Relaxed point defects in MnSiO3 (P-1)

Each is one defect in a periodic cell, named by the atoms that it adds and removes. Nearby atoms may have rearranged, and its site needn't be the most stable one. Unless it was free, the lattice is the bulk crystal's, which may come from another functional.

One O vacancy (Mn28O83Si28), relaxed in r2SCAN+U:
139
Lattice="-6.1389 -7.548 -0.0551 -19.5984 -7.4651 -0.09 -10.5266 -14.3331 -15.9994" pbc="T T T"
O -26.233 -23.787 -16.045
O -13.393 -16.325 -15.968
Mn -28.629 -24.17 -15.839
Mn -15.749 -16.658 -15.734
O -30.458 -23.096 -15.643
O -23.72 -23.13 -15.629
O -31.141 -25.553 -15.097
Si -31.676 -24.039 -15.105
Si -24.947 -24.042 -15.055
O -18.291 -18.008 -14.915
Si -20.246 -20.56 -14.669
Si -26.935 -20.504 -14.708
O -18.643 -20.764 -14.602
O -25.346 -20.704 -14.623
O -21.231 -21.801 -14.458
O -27.926 -21.742 -14.49
Mn -23.349 -21.357 -14.457
Mn -10.449 -13.899 -14.338
O -28.254 -24.791 -13.981
O -15.406 -17.28 -13.862
O -27.196 -19.29 -13.601
O -20.467 -19.351 -13.55
O -12.555 -16.166 -13.487
O -19.308 -16.062 -13.478
O -22.978 -19.664 -12.999
O -16.252 -19.717 -12.975
Mn -25.02 -19.058 -13.039
Mn -18.303 -19.095 -12.968
Si -15.079 -18.6 -13.011
Si -21.811 -18.545 -13.042
Mn -27.851 -23.075 -12.831
Mn -15.027 -15.564 -12.733
O -29.992 -22.57 -12.529
O -17.139 -15.047 -12.436
Si -31.235 -23.565 -12.184
Si -18.38 -16.037 -12.085
O -24.691 -17.499 -11.681
O -14.645 -17.949 -11.576
O -21.395 -17.845 -11.623
O -17.978 -17.522 -11.642
O -27.571 -21.485 -11.525
O -14.698 -13.982 -11.444
Mn -29.607 -20.953 -11.098
Mn -22.88 -20.983 -11.093
O -25.122 -20.31 -11.142
O -12.245 -12.812 -11.061
O -12.607 -15.442 -10.957
O -19.343 -15.389 -10.927
Si -26.187 -21.461 -10.716
Si -13.305 -13.977 -10.647
Si -21.545 -18.043 -10.004
Si -8.659 -10.562 -9.901
O -22.637 -19.223 -9.789
Mn -24.822 -18.601 -9.812
O -9.763 -11.724 -9.655
Mn -11.946 -11.116 -9.721
O -22.04 -16.588 -9.406
O -15.269 -16.637 -9.375
O -29.779 -22.001 -9.272
O -26.83 -18.227 -9.294
O -20.106 -18.246 -9.331
O -16.879 -14.506 -9.194
O -20.382 -13.837 -9.06
O -13.617 -13.924 -9.044
Si -23.259 -15.872 -8.565
Si -16.493 -15.922 -8.541
O -24.447 -16.961 -8.387
O -17.671 -17.024 -8.382
Mn -19.725 -16.511 -8.216
Mn -29.378 -20.408 -7.957
Mn -6.913 -9.051 -8.026
Mn -16.506 -12.88 -7.941
O -11.832 -12.452 -7.698
O -18.557 -12.385 -7.747
Si -19.737 -13.482 -7.592
Si -13.027 -13.538 -7.562
O -15.867 -15.55 -7.068
O -22.635 -15.465 -7.101
O -19.339 -14.908 -6.964
O -14.262 -12.802 -6.751
O -16.153 -11.114 -6.822
O -6.537 -7.404 -6.822
O -20.934 -12.811 -6.683
O -9.414 -11.275 -6.584
Mn -24.308 -18.28 -6.414
O -13.612 -10.167 -6.364
O -26.515 -17.725 -6.295
Mn -11.442 -10.785 -6.322
Si -14.719 -11.332 -6.151
Si -27.556 -18.944 -6.043
Si -22.956 -15.414 -5.504
Si -10.083 -7.902 -5.422
O -16.938 -13.977 -5.239
O -23.639 -13.933 -5.215
O -24.025 -16.556 -5.081
Mn -13.379 -8.39 -5.063
O -11.152 -9.05 -5.002
Mn -6.701 -8.469 -4.958
O -21.56 -15.413 -4.714
O -8.713 -7.86 -4.595
O -11.592 -11.895 -4.47
O -18.262 -11.827 -4.51
O -14.86 -11.516 -4.526
O -21.431 -11.711 -4.34
Si -17.876 -13.312 -4.077
Si -5.018 -5.821 -3.981
O -19.148 -14.27 -3.726
O -6.25 -6.815 -3.615
Mn -21.258 -13.771 -3.499
Mn -8.389 -6.255 -3.333
Mn -11.213 -10.313 -3.168
Mn -17.937 -10.241 -3.202
O -13.266 -9.682 -3.162
Si -14.438 -10.797 -3.114
O -19.99 -9.704 -3.101
Si -21.087 -10.913 -2.866
O -16.953 -13.29 -2.686
O -23.668 -13.219 -2.696
O -9.037 -10.091 -2.598
O -15.774 -9.977 -2.612
O -8 -4.549 -2.171
Mn -25.803 -15.472 -1.805
Mn -12.926 -7.937 -1.751
O -15.048 -7.493 -1.762
O -8.313 -7.601 -1.702
O -17.609 -8.554 -1.578
O -10.886 -8.636 -1.585
Si -9.284 -8.854 -1.511
Si -16.011 -8.751 -1.514
O -17.959 -11.304 -1.27
Si -11.321 -5.275 -1.122
Si -4.571 -5.323 -1.087
O -5.118 -3.819 -1.147
Mn -20.563 -12.506 -0.707
O -12.597 -6.147 -0.592
O -5.776 -6.253 -0.51
Mn -7.589 -5.153 -0.32
O -22.835 -13.004 -0.239
O -10.04 -5.515 -0.129
